Relaxed structures: amorphous Ge7Te77S16

A learned potential made each cell by melting and quenching, and DFT then relaxed it at 0 K.

A cell of the glass, with its volume free (7 Ge, 16 S and 77 Te atoms), relaxed in r2SCAN+rVV10:
100
Lattice="15.1248 0 0 0 15.1248 0 0 0 15.1248" pbc="T T T"
Te 3.098 0.273 0.517
Te 15.024 0.89 0.711
Te 10.818 11.641 0.788
Te 3.067 3.533 0.852
Te 4.898 7.197 0.942
Te 6.886 10.38 0.972
Te 9.356 5.797 1.064
Te 14.455 9.637 1.238
Te 7.903 2.741 1.401
Ge 6.679 0.476 1.795
Te 1.543 11.983 2.035
Te 0.65 3.098 2.346
Te 11.709 5.094 2.383
S 8.349 14.188 2.423
Te 11.396 2.258 2.59
Te 1.083 7.014 2.929
Te 9.16 11.069 2.979
Te 4.924 4.873 3.237
Te 7.857 6.766 3.24
Te 4.253 12.132 3.248
Te 3.139 9.335 3.328
Te 13.699 13.331 3.252
S 5.501 0.269 3.726
Te 13.639 10.475 3.752
Te 9.861 8.569 3.965
Ge 7.171 13.992 4.336
Te 13.479 2.189 4.44
Te 13.593 7.389 4.501
Te 11.324 13.844 4.555
Te 1.644 15.104 4.627
Te 9.427 2.694 4.732
S 6.481 11.936 4.7
Te 1.754 5.04 4.792
Te 5.011 8.008 5.002
Te 5.251 3.227 5.482
Te 2.639 12.707 5.552
S 8.368 14.752 6.08
Te 2.748 1.941 6.181
Te 11.665 2.609 6.589
Te 11.897 8.453 6.648
Te 14.861 5.737 6.749
Te 0.857 9.469 6.846
Te 10.252 5.918 7.15
Te 4.943 9.785 7.108
S 8.699 11.153 7.076
Te 12.103 14.304 7.178
Te 8.424 3.625 7.461
Te 3.816 4.973 7.492
Ge 7.894 13.171 7.608
Te 8.017 7.461 7.765
S 5.7 13.242 8.033
S 12.234 12.024 8.094
Te 0.577 12.017 8.157
Te 2.859 8.424 8.375
Te 5.453 0.47 8.528
Ge 10.132 11.616 8.749
Te 13.719 7.825 8.764
Te 13.828 2.789 8.87
Te 1.306 5.432 9.21
Te 9.62 1.954 9.34
Te 5.516 4.017 9.538
S 9.12 13.484 9.469
Te 2.934 12.097 9.605
Te 1.4 2.153 9.863
Te 12.994 0.477 10.23
S 10.557 9.962 10.181
Te 0.487 14.574 10.229
Te 12.067 6.086 10.255
Te 7.879 6.852 10.433
S 6.878 10.488 10.497
Ge 8.63 9.254 11.109
Te 5.937 0.502 11.233
Te 8.271 2.823 11.637
Te 14.112 11.802 11.584
Te 3.768 4.302 11.747
Te 3.498 7.357 11.923
S 0.273 9.822 11.883
Te 14.271 6.264 11.987
S 4.617 12.7 11.956
Te 3.353 1.125 12.053
Te 2.646 10.726 12.057
Ge 6.301 11.4 12.463
Te 10.163 4.579 12.766
Te 11.493 13.517 12.951
Te 0.276 1.757 13.131
S 8.106 12.558 13.148
S 9.154 8.981 13.273
Te 11.821 2.578 13.806
Te 1.265 4.252 13.83
S 5.643 9.849 13.919
Te 14.134 13.183 14.043
Te 6.606 6.152 14.172
Te 6.1 3.421 14.299
Te 10.305 0.403 14.483
Te 2.535 7.364 14.451
Ge 8.803 10.892 14.462
Te 13.106 6.014 14.578
Te 2.357 12.764 14.661
Te 12.183 8.571 15.12
S 5.517 15.049 15.093

A cell of the glass, with its volume free (7 Ge, 16 S and 77 Te atoms), relaxed in r2SCAN+rVV10:
100
Lattice="15.186 0 0 0 15.186 0 0 0 15.186" pbc="T T T"
Te 1.206 15.028 0.198
Te 10.04 2.3 0.425
Te 4.09 6.326 0.361
Te 10.723 11.218 0.358
Te 2.096 10.26 0.627
Te 7.476 5.502 1.18
S 5.292 14.738 1.202
Te 14.313 2.179 1.292
Te 2.261 4.332 1.263
Te 3.829 1.721 1.375
Te 10.163 4.764 1.615
Te 7.642 8.442 1.701
Te 8.042 11.513 1.772
S 13.238 4.354 1.888
Te 13.408 11.852 1.852
Te 8.311 1.104 2.286
Te 11.423 8.218 2.279
Te 1.083 12.173 2.347
Te 3.223 8.277 2.381
S 12.989 0.834 2.838
Te 13.852 9.29 2.957
Te 5.362 11.396 3.135
Ge 5.064 13.941 3.264
Te 6.218 4.296 3.511
S 0.037 6.492 3.838
Ge 14 4.665 3.975
S 3.165 14.681 4.25
Te 9.688 1.824 4.475
Te 9.717 8.012 4.473
Te 10.952 12.063 4.611
Te 8.533 10.61 4.729
Te 2.577 10.715 4.652
S 6.508 14.973 4.669
S 0.099 3 4.804
Ge 13.859 1.279 4.862
Te 5.072 7.056 5.074
Te 8.266 4.186 5.327
S 12.208 5.058 5.283
S 14.755 14.485 5.38
Ge 4.619 0.496 5.667
Te 4.25 3.076 5.852
Te 1.533 6.355 5.899
Te 0.206 10.726 6.112
S 12.291 1.59 6.449
Te 4.572 9.513 6.443
Te 12.061 11.259 6.984
Ge 12.498 3.738 7.081
S 1.75 1.194 7.428
Te 7.717 7.248 7.356
Ge 0.281 14.667 7.518
Te 8.246 10.616 7.658
S 4.87 14.636 7.654
Te 6.351 3.112 7.785
Te 14.767 6.701 7.84
Te 8.459 13.315 7.836
Te 10.61 7.184 7.973
Te 1.309 12.319 8.092
Te 3.61 6.205 8.247
Te 11.308 13.624 8.269
Te 14.612 4.068 8.609
Te 10.41 4.265 8.572
Te 3.08 8.894 8.765
Ge 3.361 0.576 8.863
S 13.945 15.148 9.026
Te 10.278 1.36 9.638
Te 4.503 2.674 9.946
Te 7.152 8.188 9.927
Te 5.029 12.262 10.051
S 10.652 7.741 10.225
Te 13.214 9.718 10.26
Te 7.693 1.861 10.476
Te 2.355 5.26 10.605
Te 2.429 14.215 10.717
Te 10.534 10.478 10.772
Te 0.742 7.539 10.991
Te 7.672 12.931 10.976
Te 0.245 0.824 11.087
Te 14.952 11.658 11.074
Te 6.053 6.07 11.322
Te 10.942 13.251 11.395
Te 13.432 5.47 11.786
Te 8.371 4.738 11.942
Te 11.865 1.278 11.994
Te 4.076 10.742 12.131
Te 11.452 3.803 12.965
Te 8.148 9.274 12.993
S 1.436 8.333 13.205
Te 1.97 1.657 13.329
S 4.594 4.293 13.581
Te 9.43 6.928 13.61
Te 12.857 7.279 13.844
Te 14.463 11.397 13.837
Te 7.197 12.749 13.846
Te 0.724 4.166 14.047
Te 4.434 12.749 14.028
Te 10.537 13.665 14.309
Te 13.892 14.046 14.386
Te 5.762 2.646 14.717
Te 5.97 8.926 14.751
Te 0.191 7.15 14.954

A cell of the glass, with its volume free (7 Ge, 16 S and 77 Te atoms), relaxed in r2SCAN+rVV10:
100
Lattice="15.1195 0 0 0 15.1195 0 0 0 15.1195" pbc="T T T"
Te 7.865 3.051 0.188
Te 1.582 3.471 0.171
S 8.121 11.25 0.401
S 14.85 10.73 0.487
Te 0.876 7.36 0.643
Ge 10.32 10.865 0.692
S 10.378 8.649 1.061
Te 13.548 6.309 1.326
Te 6.962 5.382 1.439
Te 14.205 3.453 1.624
Te 2.578 5.495 1.738
Te 4.362 9.411 1.765
Te 4.967 14.871 1.787
Te 1.84 14.776 2.083
Te 14.072 0.271 2.225
S 11.328 11.938 2.31
Te 4.853 2.465 2.51
Te 13.547 10.605 2.543
Te 10.683 1.368 2.785
Te 2.647 11.081 3.176
Te 7.985 2.084 3.337
Te 11.562 3.896 3.385
Te 7.822 8.96 3.43
Te 8.475 13.2 3.461
Te 5.711 13.032 3.759
Te 0.831 9.005 3.872
Te 13.604 6.647 4.551
Te 0.858 4.439 4.927
Te 6.348 5.424 4.913
Te 9.362 7.215 4.91
Te 11.744 8.8 4.915
Te 4.054 2.718 5.176
Te 4.362 7.269 5.176
Te 2.298 0.556 5.309
Te 5.925 9.663 5.275
Te 12.893 13.627 5.329
Te 14.555 2.048 5.56
Te 0.467 12.892 5.553
S 9.217 14.135 5.555
Te 8.205 1.254 6.07
Te 12.085 3.419 6.185
Te 15.099 10.137 6.334
Te 3.615 12.361 6.939
Te 10.384 10.538 7.059
Te 13.953 7.324 7.331
Te 5.663 14.331 7.444
Te 1.083 5.548 7.464
Te 7.987 12.066 7.46
Te 12.354 12.317 7.739
Te 6.729 4.025 7.785
Te 9.555 4.781 7.829
Te 6.811 7.88 7.972
Te 3.717 3.657 8.35
Te 3.023 1.007 8.547
Te 2.702 8.863 8.487
Te 11.876 0.43 8.934
Te 0.056 2.051 9.008
S 9.546 0.407 9.133
Te 12.537 3.158 9.302
Te 9.153 7.104 9.268
Te 7.009 10.27 9.37
Te 2.701 11.474 9.358
S 14.714 8.611 10.106
Te 4.384 7.349 10.159
Te 6.06 14.015 10.152
Te 7.052 2.93 10.425
S 11.684 10.394 10.623
S 11.755 6.574 10.829
Te 0.092 14.041 10.803
Te 0.419 5.581 11.008
Te 3.878 0.351 11.157
Ge 12.871 8.535 11.201
Te 0.868 2.821 11.564
Te 12.655 14.836 11.666
Te 6.557 5.242 11.832
Te 9.463 0.306 11.854
S 8.775 12.247 11.873
Te 9.884 2.999 12.107
Te 2.505 6.846 12.242
Te 0.125 11.667 12.226
Ge 10.312 10.67 12.333
S 9.053 8.844 12.473
Te 5.158 10.548 12.691
Ge 11.988 6.275 13.062
Te 4.315 4.251 13.215
S 13.239 4.429 13.21
S 12.998 8.221 13.458
Te 5.514 13.169 13.555
Te 5.691 1.876 13.922
S 11.533 11.392 14.02
Ge 8.073 12.872 13.963
S 10.104 5.818 14.192
Te 11.775 2.858 14.308
Te 3.169 9.837 14.406
Ge 9.196 7.845 14.456
Ge 0.061 12.723 14.597
Te 6.652 7.431 14.739
Te 9.297 14.961 14.794
S 1.865 14.017 14.868
Te 13.144 14.313 14.957

A cell of the glass, with its volume free (7 Ge, 16 S and 77 Te atoms), relaxed in r2SCAN+rVV10:
100
Lattice="15.0457 0 0 0 15.0457 0 0 0 15.0457" pbc="T T T"
Te 0.051 6.646 0.001
Te 6.875 7.584 0.002
Te 10.313 5.828 0.153
S 2.459 13.896 0.533
Te 4.442 6.298 0.56
Te 1.479 10.11 0.648
Te 10.353 8.978 0.722
Ge 1.353 3.027 1.025
Te 11.342 11.699 1.048
S 14.954 1.263 1.125
S 3.51 2.351 1.073
Te 7.498 2.952 1.245
Te 10.493 14.942 1.221
Te 12.624 4.984 1.494
Te 6.175 14.553 1.66
Te 3.565 9.061 2.168
Te 8.234 5.578 2.252
Te 10.004 2.239 2.581
Te 12.95 9.194 2.66
S 0.922 4.16 2.873
Te 9.669 12.875 2.994
Te 6.121 12.313 3.275
Ge 14.949 0.951 3.357
Te 8.816 8.47 3.506
S 13.985 13.974 3.574
Te 3.435 4.864 3.744
Te 12.605 6.612 3.72
Te 3.342 12.007 3.902
Te 2.441 1.08 3.988
Te 1.886 7.624 3.987
Te 0.234 9.991 4.183
Te 6.142 8.423 4.372
Te 6.078 2.305 4.528
Te 13.65 2.805 4.749
Te 6.184 5.563 4.695
Te 8.373 0.527 4.829
Te 10.291 4.761 5.416
Te 10.939 10.854 5.359
Te 2.627 14.019 5.686
Te 13.881 13.951 6.021
Te 6.955 13.566 6.158
Te 12.051 1.114 6.297
Te 2.617 4.311 6.439
Te 9.252 7.165 6.472
Te 3.89 10.199 6.616
Te 12.118 8.615 6.707
Te 0.813 6.457 6.807
Te 5.084 1.892 7.046
Te 14.52 10.178 7.008
Te 7.821 10.076 7.298
Te 11.222 12.723 7.285
Te 9.553 2.903 7.382
Te 0.767 1.18 7.78
Te 13.709 5.02 7.938
Te 4.38 7.774 8.019
Te 2.445 11.756 8.446
Te 5.695 4.073 8.932
Te 7.538 14.231 8.935
S 10.591 4.346 9.034
Te 8.857 6.159 9.19
Te 9.042 11.65 9.188
Te 3.881 14.099 9.159
Te 10 0.302 9.378
Te 6.71 8.428 9.408
Te 14.899 14.141 9.405
Te 1.572 3.16 9.519
Te 13.342 11.023 9.748
Te 11.226 9.181 9.828
Te 2.196 8.895 10.045
Te 14.039 6.664 10.202
Te 4.134 2.449 10.549
S 13.198 0.221 10.663
Te 1.876 6.264 11.004
Te 5.274 6.109 11.207
S 5.788 11.631 11.204
Te 7.431 2.406 11.434
Ge 4.239 13.194 11.563
Te 11.383 3.093 11.748
Te 15.004 9.715 11.753
S 10.552 9.978 12.06
Te 12.099 5.717 12.157
S 2.31 12.279 12.235
Te 9.083 13.69 12.373
S 1.311 0.864 12.639
Ge 14.136 0.392 12.703
Te 7.3 4.917 12.724
S 6.587 8.87 12.953
S 4.955 14.707 13.035
Ge 6.438 11.073 13.28
Te 12.264 9.177 13.588
Ge 1.485 13.863 13.581
Te 1.906 8.293 13.656
S 14.342 13.433 13.723
Te 8.382 1.019 13.779
Te 0.746 4.279 13.848
Te 12.497 1.935 14
S 8.29 12.08 14.028
Te 4.879 3.644 14.516
S 4.774 11.32 14.744
Ge 4.581 13.543 14.936

A cell of the glass, with its volume free (7 Ge, 16 S and 77 Te atoms), relaxed in r2SCAN+rVV10:
100
Lattice="15.0653 0 0 0 15.0653 0 0 0 15.0653" pbc="T T T"
Te 4.427 6.569 0.25
Te 12.769 14.383 0.33
Te 14.945 3.638 0.504
Te 9.266 7.303 0.594
Te 0.166 8.026 0.576
Te 2.514 2.441 0.926
Te 12.399 5.539 0.898
Ge 4.727 11.619 0.942
Te 6.323 4.302 1.053
Te 7.157 14.789 1.293
Te 14.49 12.527 1.427
Te 1.475 14.691 1.598
S 3.434 10.056 1.821
Te 7.087 8.157 2.159
Te 9.622 13.771 2.208
Te 8.623 11.17 2.447
Te 11.133 10.076 2.48
S 14.733 9.284 2.575
Te 11.494 2.115 2.794
Te 5.616 12.98 2.965
Te 14.567 4.319 3.252
Te 9.291 3.788 3.401
Te 3.496 2.982 3.615
Te 2.075 5.456 3.672
Te 2.4 13.645 3.984
Te 13.05 12.516 4.113
Te 7.123 1.651 4.608
Te 0.786 8.276 4.556
Te 14.984 1.554 4.678
Te 8.038 8.108 4.749
Te 4.274 7.382 5.028
Te 11.481 7.028 5.088
Te 9.556 14.593 5.506
Te 12.431 1.822 5.657
Te 6.543 5.898 5.707
Te 0.092 13.893 5.669
S 4.003 11.321 5.927
Te 13.921 6.148 5.987
Te 9.791 4.493 6.085
Te 5.444 14.925 6.108
Te 11.003 12.334 6.235
Te 4.456 3.492 6.584
S 7.529 11.479 6.759
Te 1.448 10.813 6.864
Ge 7.553 13.705 6.974
Te 8.074 2.396 7.11
Te 2.612 7.274 7.247
Te 13.682 10.241 7.283
Te 2.071 4.507 7.415
Ge 5.438 11.179 7.537
Te 13.374 3.847 7.957
Te 12.622 14.303 8.238
Te 11.043 7.783 8.319
S 8.507 7.944 8.333
Te 1.82 14.888 8.333
Te 14.152 7.873 8.61
S 5.329 9.185 8.578
S 5.015 12.853 8.998
S 8.292 14.289 9.056
Te 10.71 4.69 9.313
Te 1.589 12.296 9.28
Te 4.457 1.783 9.541
Te 14.469 0.865 9.75
Te 10.099 1.983 10.027
Te 12.243 12.111 9.98
Ge 6.903 12.98 10.163
Te 5.801 4.086 10.335
Te 14.794 4.879 10.256
Ge 8.669 7.546 10.509
S 7.914 11.034 10.494
Ge 6.103 9.746 10.591
S 8.916 5.402 10.998
Te 3.74 5.825 11.023
Te 10.925 8.812 11.011
Te 0.017 9.696 11.156
S 4.324 10.607 11.634
Te 12.167 1.338 11.748
S 6.843 7.99 11.727
Te 14.863 13.595 11.797
Te 3.622 0.669 12.036
Te 10.89 13.456 12.135
Te 12.894 4.416 12.23
S 6.413 13.747 12.21
S 1.736 2.042 12.358
Te 7.598 2.177 12.499
Te 1.144 7.434 12.451
Ge 5.285 11.996 13.092
Te 12.073 6.878 13.516
Te 9.872 11.045 13.453
Te 0.13 11.319 13.45
Te 2.973 4.989 13.55
Te 14.836 0.561 13.875
Te 5.291 2.113 14.099
Te 9.284 0.765 14.258
Te 8.214 5.101 14.255
S 3.725 12.893 14.4
S 6.361 10.811 14.643
Te 2.647 8.977 14.68
Te 12.043 10.219 14.837
Te 11.087 2.977 14.996

A cell of the glass, with its volume free (7 Ge, 16 S and 77 Te atoms), relaxed in r2SCAN+rVV10:
100
Lattice="15.0597 0 0 0 15.0597 0 0 0 15.0597" pbc="T T T"
Te 0.259 11.292 0.075
S 7.102 12.097 0.144
Te 13.944 5.888 0.174
S 12.743 8.173 0.371
Te 1.805 8.33 0.356
Te 0.175 3.215 0.802
Te 12.754 0.4 0.885
Te 11.011 13.214 1.13
S 5.796 8.62 1.212
Te 8.302 4.681 1.441
Te 9.619 9.582 1.496
Te 1.789 14.235 1.543
Ge 7.126 10.387 1.619
Te 2.462 4.435 1.678
Te 4.332 0.168 1.875
Ge 3.689 8.935 1.996
Te 11.483 2.41 2.519
Te 7.593 0.408 2.684
Te 5.907 5.207 2.715
S 3.467 11.047 2.678
Te 13.391 10.948 3.116
Te 14.213 8.328 3.371
Te 9.579 13.574 3.41
Te 10.62 6.85 3.465
S 3.307 7.552 3.728
S 6.977 11.36 3.653
Te 1.17 14.082 4.22
Te 2.554 3.712 4.403
Te 8.007 7.329 4.408
Ge 4.92 10.796 4.358
Te 12.46 0.663 4.476
Te 0.13 2.079 4.458
Te 8.608 3.058 4.539
Te 5.734 3.119 4.568
Te 11.078 10.715 4.625
Te 4.196 14.34 4.878
Te 14.205 4.822 5.089
S 6.714 14.842 5.107
Te 5.02 8.35 5.328
Te 11.509 5.138 5.507
Te 14.668 8.139 6.083
S 4.44 12.13 6.069
Te 8.144 9.544 6.172
Te 1.675 9.935 6.325
Te 8.945 1.126 6.49
Te 11.673 1.672 6.942
Te 0.407 12.259 6.942
Te 11.743 12.411 6.876
Te 15.033 1.318 7.439
Te 9.035 12.868 7.357
Te 5.72 5.537 7.663
Te 11.25 8.02 7.748
Te 2.746 0.576 7.864
S 1.909 4.432 8.106
S 8.855 8.303 8.165
Te 5.594 2.101 8.294
Te 5.721 14.378 8.461
Te 3.323 6.522 8.609
Te 9.538 4.114 8.929
S 13.299 4.366 8.997
S 0.214 7.418 9.264
Ge 0.297 5.165 9.394
Te 12.405 9.913 9.379
Te 8.63 11.251 9.685
Te 0.68 12.079 9.74
Te 3.553 11.502 10.01
Te 12.89 13.503 9.954
Te 14.12 0.874 10.19
Te 4.827 8.898 10.202
Te 10.181 0.183 10.336
Te 8.005 2.22 10.425
Te 6.256 5.922 10.524
Te 2.064 1.17 10.706
Te 9.05 6.167 10.706
Ge 13.631 8.059 10.711
Ge 13.171 4.62 11.233
Te 4.629 2.364 11.258
Te 6.194 14.866 11.352
S 0.332 4.722 11.601
S 12.171 6.593 11.614
Te 8.822 13.283 11.675
Te 7.824 9.407 12.135
S 14.896 8.775 12.424
Te 2.054 11.364 12.593
Te 12.15 2.796 12.761
Te 3.332 8.275 12.877
Te 3.482 5.479 13.119
Te 11.69 11.286 13.258
Te 5.697 11.409 13.41
Te 6.165 6.065 13.595
Te 1.443 1.477 13.76
Te 9.948 8.815 13.783
Te 3.568 13.294 13.815
Te 13.863 13.351 13.775
S 6.51 0.205 13.98
Te 7.571 3.625 14.018
Ge 13.569 9.655 14.005
Te 4.107 1.978 14.25
Te 11.478 4.675 14.674
Te 8.643 0.698 14.9
